Relaxed structures from a DFT study of an adatom of H on free-standing monolayer arsenene (buckled honeycomb)

They can include metastable forms and reference structures, such as a clean host or a free molecule. Learned potentials proposed many of the starting structures, and made any amorphous part.

A slab (As72H, charge -2, net moment 1 μB), relaxed in r2SCAN+rVV10:
73
Lattice="21.371 0 0 -10.6855 18.5078 0 0 0 17" pbc="T T F"
As 6.963 18.416 6.882
As 14.246 0.059 7.14
As 1.783 15.426 7.095
As 5.393 15.395 7.131
As 10.664 0.035 7.198
As -0.009 12.347 7.154
As 3.58 12.303 7.187
As -1.776 15.413 7.158
As 7.091 0.021 7.262
As 8.9 3.093 7.328
As 12.456 3.081 7.283
As 16.079 3.135 7.308
As 14.27 6.149 7.342
As 10.682 6.17 7.324
As -1.796 9.224 7.291
As 1.781 9.213 7.255
As 5.348 9.244 7.316
As 8.906 9.247 7.317
As 16.019 9.244 7.343
As 12.465 9.251 7.332
As -3.592 12.321 7.259
As 7.116 12.33 7.267
As 14.236 12.334 7.338
As 10.681 12.367 7.329
As -5.374 15.425 7.29
As 8.974 15.443 7.293
As 3.536 0.021 7.421
As 5.321 3.117 7.415
As 0.004 6.134 7.424
As 3.579 6.132 7.412
As 17.815 6.125 7.416
As 7.101 6.154 7.363
As 12.434 15.45 7.406
As 1.749 3.067 7.615
As 21.308 0.072 7.698
As 19.62 2.995 7.704
As 3.597 16.469 8.438
As 7.091 16.565 8.446
As 16.113 0.939 8.453
As -1.746 13.386 8.546
As 1.767 13.399 8.491
As 0.022 16.421 8.497
As 8.909 0.996 8.622
As 12.438 0.998 8.588
As 0.008 10.304 8.574
As 3.538 10.302 8.61
As 5.304 13.356 8.574
As -3.539 16.446 8.578
As 5.372 0.998 8.722
As 7.129 4.119 8.741
As 10.702 4.099 8.676
As 14.261 4.078 8.671
As -1.766 7.231 8.739
As 1.772 7.239 8.718
As 5.351 7.2 8.735
As 8.919 7.207 8.694
As 12.46 7.193 8.689
As 16.021 7.174 8.73
As -3.554 10.295 8.659
As 7.12 10.304 8.662
As 10.677 10.28 8.681
As 14.245 10.281 8.702
As -5.329 13.367 8.657
As 8.881 13.395 8.655
As 12.442 13.372 8.72
As -7.088 16.447 8.734
As 17.724 4.125 8.846
As 10.653 16.369 8.833
As 3.616 4.145 8.857
As 1.851 0.998 8.951
As 0.012 4.188 8.956
As 19.694 1.087 9.233
H -0.56 1.73 10.118

A slab (As72H, charge +1), relaxed in HSE06:
73
Lattice="21.3954 0 0 -10.6977 18.5289 0 0 0 17" pbc="T T F"
As 5.333 3.078 6.978
As 8.926 3.09 6.974
As 3.549 6.166 6.981
As 7.142 6.182 6.959
As 10.723 6.186 7.046
As 1.774 9.289 7.016
As 5.354 9.271 6.979
As 8.935 9.279 7.043
As 3.573 12.393 7.035
As -3.545 18.509 7.009
As 0.047 18.513 7.027
As 1.73 3.058 7.147
As 12.501 3.106 7.102
As -0.026 6.186 7.103
As -1.808 9.243 7.136
As 12.499 9.276 7.12
As -3.576 12.346 7.134
As -0.012 12.352 7.075
As 7.152 12.357 7.098
As -5.38 15.43 7.128
As -1.788 15.43 7.071
As 1.794 15.446 7.116
As -7.135 18.503 7.095
As 14.295 6.167 7.186
As -5.341 9.255 7.175
As -7.136 12.364 7.168
As 10.702 12.387 7.172
As 5.33 15.499 7.212
As 6.708 18.302 7.19
As 3.634 18.476 7.216
As 17.829 6.11 7.288
As 8.907 15.478 7.332
As 12.422 15.475 7.271
As 16.072 3.07 7.356
As 21.265 0.025 7.598
As 19.566 2.965 7.608
As 7.126 4.122 8.325
As 5.351 7.196 8.327
As 5.395 1.049 8.383
As 8.938 1.048 8.362
As 3.593 4.132 8.389
As 10.658 4.122 8.403
As 1.822 7.232 8.389
As 8.901 7.197 8.373
As 0.022 10.291 8.439
As 3.59 10.299 8.369
As 7.118 10.256 8.403
As 1.791 13.363 8.444
As -3.557 16.491 8.433
As -0.012 16.488 8.44
As 12.449 1.054 8.464
As 12.462 7.21 8.479
As -3.555 10.303 8.526
As 10.689 10.281 8.473
As 14.259 10.294 8.524
As 5.354 13.334 8.47
As -5.338 13.39 8.52
As -1.77 13.391 8.467
As -7.106 16.5 8.54
As 1.905 1.045 8.571
As 14.204 4.124 8.582
As 0.076 4.214 8.577
As -1.743 7.216 8.551
As 16.041 7.221 8.586
As 8.888 13.336 8.565
As 12.487 13.373 8.572
As 3.529 16.443 8.592
As 16.041 1.011 8.744
As 7.102 16.478 8.72
As 17.775 4.154 8.812
As 10.697 16.404 8.793
As 19.841 1.157 9.266
H -0.408 1.815 10.041

A slab (As72H, net moment 1 μB), relaxed in HSE06:
73
Lattice="21.3954 0 0 -10.6977 18.5289 0 0 0 17" pbc="T T F"
As -1.782 3.55 7.318
As -10.294 18.289 7.345
As 6.729 18.289 7.337
As 19.612 1.026 7.714
As 1.852 3.123 7.726
As 15.977 3.124 7.719
As 8.916 15.361 7.754
As 0.036 6.282 7.95
As -3.603 6.282 7.95
As -8.842 15.357 7.996
As 5.276 15.356 7.982
As -7.023 18.504 7.985
As 3.455 18.505 7.971
As 5.388 3.078 8.093
As 12.439 3.079 8.087
As 3.58 6.213 8.08
As 14.248 6.215 8.081
As 7.107 12.324 8.106
As 10.723 12.325 8.113
As 8.914 3.075 8.209
As 7.142 6.181 8.176
As 10.687 6.182 8.176
As -5.356 9.298 8.211
As -1.785 9.309 8.191
As 1.788 9.297 8.204
As 5.34 9.272 8.205
As 8.915 9.256 8.185
As 12.489 9.273 8.212
As -7.11 12.337 8.234
As 3.543 12.336 8.219
As -5.315 15.421 8.226
As 1.746 15.421 8.212
As -3.539 18.516 8.23
As -0.031 18.516 8.223
As -3.56 12.361 8.301
As -0.01 12.361 8.294
As -1.785 15.431 8.307
As 1.694 1.014 9.016
As 16.133 1.013 9.006
As -0.062 4.054 8.995
As 17.889 4.053 8.992
As 7.156 16.557 9.024
As 10.669 16.558 9.032
H 19.609 1.036 9.235
As 3.488 4.076 9.319
As 14.34 4.075 9.314
As 8.913 13.468 9.348
As -1.783 7.146 9.387
As -7.183 16.502 9.431
As 3.615 16.501 9.415
As 5.323 1.041 9.49
As 12.506 1.04 9.479
As 7.106 4.119 9.533
As 10.724 4.118 9.531
As 1.776 7.18 9.462
As 5.333 7.183 9.527
As 12.495 7.182 9.53
As 16.053 7.178 9.465
As 7.141 10.312 9.54
As 10.685 10.312 9.546
As 5.365 13.398 9.49
As 12.461 13.397 9.504
As 8.915 1.038 9.606
As 8.914 7.204 9.557
As -3.566 10.267 9.611
As 0 10.267 9.606
As 3.568 10.288 9.593
As 14.26 10.286 9.604
As -5.368 13.39 9.633
As 1.802 13.391 9.619
As -3.585 16.483 9.634
As 0.02 16.483 9.625
As -1.782 13.379 9.682

A slab (As72H, net moment 1 μB), relaxed in HSE06:
73
Lattice="21.3954 0 0 -10.6977 18.5289 0 0 0 17" pbc="T T F"
As 6.924 18.409 6.941
As 1.773 15.435 7.032
As 7.119 0.005 7.14
As 10.687 0.007 7.071
As 14.243 0.013 7.064
As 8.908 3.095 7.134
As 12.484 3.096 7.132
As 1.782 9.249 7.137
As 5.352 9.254 7.132
As -3.585 12.341 7.148
As -0.015 12.337 7.083
As 3.567 12.338 7.069
As 7.141 12.35 7.129
As -1.803 15.435 7.084
As 5.351 15.416 7.062
As 5.331 3.091 7.214
As 16.09 3.117 7.239
As 3.56 6.158 7.213
As 7.133 6.176 7.161
As 10.706 6.183 7.16
As 14.278 6.17 7.215
As -1.796 9.238 7.19
As 8.926 9.266 7.159
As 12.484 9.265 7.193
As 16.045 9.251 7.204
As 10.701 12.366 7.213
As 14.252 12.357 7.204
As -5.378 15.442 7.191
As 8.963 15.463 7.237
As 3.563 0.004 7.269
As 17.849 6.136 7.31
As 0.003 6.171 7.268
As 12.457 15.477 7.31
As 1.756 3.072 7.381
As 21.336 0.049 7.598
As 19.626 3.011 7.597
As 1.781 13.387 8.414
As 0.005 16.465 8.415
As 3.557 16.464 8.398
As 8.929 1.021 8.475
As 12.459 1.014 8.457
As 16.051 0.966 8.456
As 7.149 4.121 8.531
As 10.697 4.11 8.502
As 5.361 7.218 8.529
As 8.918 7.207 8.522
As -3.564 10.304 8.545
As 0.009 10.309 8.493
As 3.566 10.309 8.472
As 7.125 10.296 8.499
As -5.338 13.377 8.545
As -1.774 13.386 8.463
As 5.325 13.37 8.454
As -3.547 16.468 8.495
As 7.08 16.504 8.455
As 5.39 1.028 8.57
As 3.6 4.137 8.635
As 14.241 4.093 8.554
As -1.766 7.23 8.628
As 1.803 7.241 8.568
As 12.474 7.202 8.552
As 16.038 7.212 8.602
As 10.692 10.289 8.551
As 14.263 10.293 8.562
As 8.882 13.373 8.551
As 12.482 13.37 8.601
As -7.102 16.471 8.628
As 1.879 1.018 8.756
As 17.76 4.134 8.759
As 0.039 4.205 8.756
As 10.677 16.401 8.758
As 19.764 1.116 9.164
H -0.549 1.742 10.059

A slab (As72H, charge +1), relaxed in rev-vdW-DF2:
73
Lattice="21.5585 0 0 -10.7793 18.6702 0 0 0 17" pbc="T T F"
As -1.796 3.355 7.31
As -10.569 18.549 7.312
As 6.976 18.548 7.312
As 1.841 3.138 7.492
As 16.123 3.138 7.491
As 8.982 15.507 7.492
As -3.6 6.3 7.637
As 0.007 6.3 7.64
As -8.921 15.515 7.638
As 5.327 15.514 7.642
As -7.117 18.638 7.638
As 3.523 18.637 7.641
As 5.415 3.104 7.668
As 8.983 3.097 7.729
As 12.55 3.104 7.669
As 7.187 6.224 7.695
As 10.778 6.224 7.694
As 14.366 6.25 7.667
As 3.599 6.25 7.67
As 5.377 9.342 7.73
As 8.982 9.333 7.694
As 12.588 9.342 7.727
As 7.165 12.428 7.669
As 10.798 12.428 7.666
As -5.38 9.363 7.781
As -1.796 9.374 7.806
As 1.787 9.363 7.785
As -7.157 12.441 7.781
As 3.564 12.441 7.786
As -5.356 15.539 7.805
As 1.763 15.539 7.809
As -3.574 18.648 7.783
As -0.019 18.647 7.785
As -3.581 12.453 7.87
As -0.011 12.453 7.872
As -1.796 15.546 7.872
As 19.762 1.038 8.153
As 1.772 1.05 8.873
As 16.194 1.051 8.873
As -0.002 4.121 8.873
As 17.966 4.122 8.871
As 7.21 16.611 8.875
As 10.756 16.61 8.873
As 3.569 4.135 9.004
As 14.396 4.136 9.003
As 8.983 13.511 9.003
As 5.373 1.054 9.101
As 12.592 1.055 9.104
As 7.177 4.155 9.099
As 10.788 4.155 9.099
As -1.797 7.234 9.1
As 1.803 7.238 9.104
As 5.391 7.25 9.1
As 16.162 7.238 9.1
As 8.983 7.261 9.093
As 12.574 7.25 9.098
As 7.197 10.376 9.1
As 10.769 10.376 9.097
As 5.413 13.489 9.105
As 12.553 13.489 9.1
As -7.21 16.609 9.099
As 3.616 16.61 9.104
As 8.982 1.055 9.174
As -3.601 10.356 9.232
As 0.006 10.356 9.235
As 3.609 10.363 9.175
As 14.357 10.363 9.17
As -5.407 13.486 9.231
As 1.813 13.486 9.236
As -3.604 16.61 9.233
As 0.01 16.61 9.236
As -1.797 13.484 9.288
H 19.762 1.038 9.69

A slab (As72H, net moment 1 μB), relaxed in rev-vdW-DF2:
73
Lattice="21.5585 0 0 -10.7793 18.6702 0 0 0 17" pbc="T T F"
As 6.972 18.546 6.924
As 1.799 15.56 7.024
As 7.173 0.004 7.112
As 10.778 0.009 7.055
As 14.371 0.017 7.067
As 8.975 3.121 7.113
As 12.577 3.122 7.125
As 7.186 6.223 7.142
As 10.786 6.232 7.15
As 1.793 9.322 7.113
As 5.393 9.324 7.114
As 8.993 9.336 7.15
As -3.611 12.437 7.128
As -0.01 12.436 7.064
As 3.6 12.441 7.055
As 7.196 12.443 7.125
As 5.404 15.549 7.067
As -1.811 15.555 7.064
As 3.581 -0.002 7.241
As 5.367 3.113 7.185
As 16.209 3.145 7.241
As -0.007 6.214 7.241
As 3.583 6.203 7.185
As 14.384 6.217 7.207
As -1.81 9.31 7.17
As 12.578 9.336 7.182
As 16.167 9.321 7.188
As 10.78 12.461 7.208
As 14.36 12.452 7.188
As -5.419 15.559 7.169
As 9.031 15.577 7.241
As 17.985 6.181 7.299
As 12.549 15.596 7.299
As 1.759 3.09 7.358
As 21.466 0.046 7.604
As 19.756 3.009 7.604
As 1.799 13.493 8.43
As 0.009 16.594 8.43
As 3.594 16.596 8.432
As 8.996 1.029 8.481
As 12.554 1.026 8.481
As 16.199 0.976 8.488
As 7.196 4.15 8.536
As 10.772 4.142 8.519
As 5.395 7.269 8.536
As 8.981 7.26 8.538
As 0.011 10.391 8.5
As 3.593 10.388 8.481
As 7.176 10.369 8.519
As -1.785 13.491 8.472
As 5.369 13.47 8.481
As -3.572 16.596 8.5
As 7.148 16.653 8.489
As 5.426 1.034 8.568
As 14.343 4.127 8.581
As 3.622 4.166 8.636
As -1.778 7.288 8.639
As 1.812 7.294 8.569
As 12.567 7.259 8.572
As 16.161 7.27 8.618
As -3.59 10.385 8.555
As 10.773 10.366 8.572
As 14.373 10.372 8.576
As -5.377 13.481 8.555
As 8.949 13.469 8.581
As 12.58 13.472 8.618
As -7.153 16.598 8.638
As 1.889 1.023 8.764
As 0.034 4.236 8.764
As 17.891 4.171 8.789
As 10.762 16.521 8.789
As 19.904 1.119 9.232
H -0.517 1.776 10.076

A slab (As72H, charge -1), relaxed in rev-vdW-DF2:
73
Lattice="21.5585 0 0 -10.7793 18.6702 0 0 0 17" pbc="T T F"
As 6.987 18.553 6.917
As 10.77 0.028 7.107
As -3.614 12.435 7.136
As 0.003 12.439 7.075
As 3.613 12.424 7.107
As -1.802 15.565 7.076
As 1.837 15.582 7.06
As 7.145 0.019 7.176
As 14.405 0.055 7.153
As 8.978 3.128 7.224
As 12.581 3.111 7.214
As -1.802 9.301 7.202
As 1.793 9.29 7.174
As 5.402 9.323 7.224
As 16.159 9.314 7.23
As 14.349 12.448 7.231
As 7.189 12.451 7.215
As -5.422 15.571 7.205
As 5.454 15.557 7.154
As 5.369 3.121 7.33
As 16.224 3.133 7.301
As 0.003 6.19 7.349
As 3.592 6.2 7.33
As 7.188 6.224 7.292
As 10.777 6.234 7.269
As 14.375 6.207 7.286
As 8.991 9.327 7.269
As 12.565 9.329 7.269
As 10.767 12.457 7.288
As 9.029 15.594 7.303
As 3.565 0.019 7.351
As -3.567 6.183 7.354
As -9.005 15.601 7.357
As 1.769 3.095 7.518
As 21.483 0.064 7.644
As 19.78 3.016 7.642
As 1.802 13.502 8.447
As 0.019 16.591 8.448
As 8.99 1.008 8.545
As 16.249 0.962 8.528
As 0.008 10.402 8.523
As 3.571 10.393 8.544
As -1.783 13.491 8.468
As -3.563 16.588 8.524
As 3.62 16.611 8.483
As 7.161 16.701 8.529
As 12.525 1.018 8.561
As 10.794 4.129 8.621
As -3.588 10.391 8.57
As 7.176 10.394 8.621
As 14.381 10.377 8.627
As 5.347 13.448 8.562
As -5.371 13.478 8.571
As 5.42 1.016 8.673
As 7.213 4.141 8.67
As 14.362 4.113 8.651
As -1.782 7.3 8.695
As 1.794 7.298 8.671
As 5.397 7.287 8.67
As 8.99 7.264 8.672
As 12.576 7.257 8.665
As 16.166 7.27 8.67
As 10.777 10.373 8.666
As 8.946 13.492 8.652
As 12.582 13.476 8.672
As -7.145 16.589 8.698
As 3.63 4.17 8.787
As 17.91 4.165 8.828
As 10.765 16.539 8.83
As 1.868 1.017 8.901
As 0.018 4.221 8.899
As 19.866 1.099 9.215
H -0.545 1.761 10.083
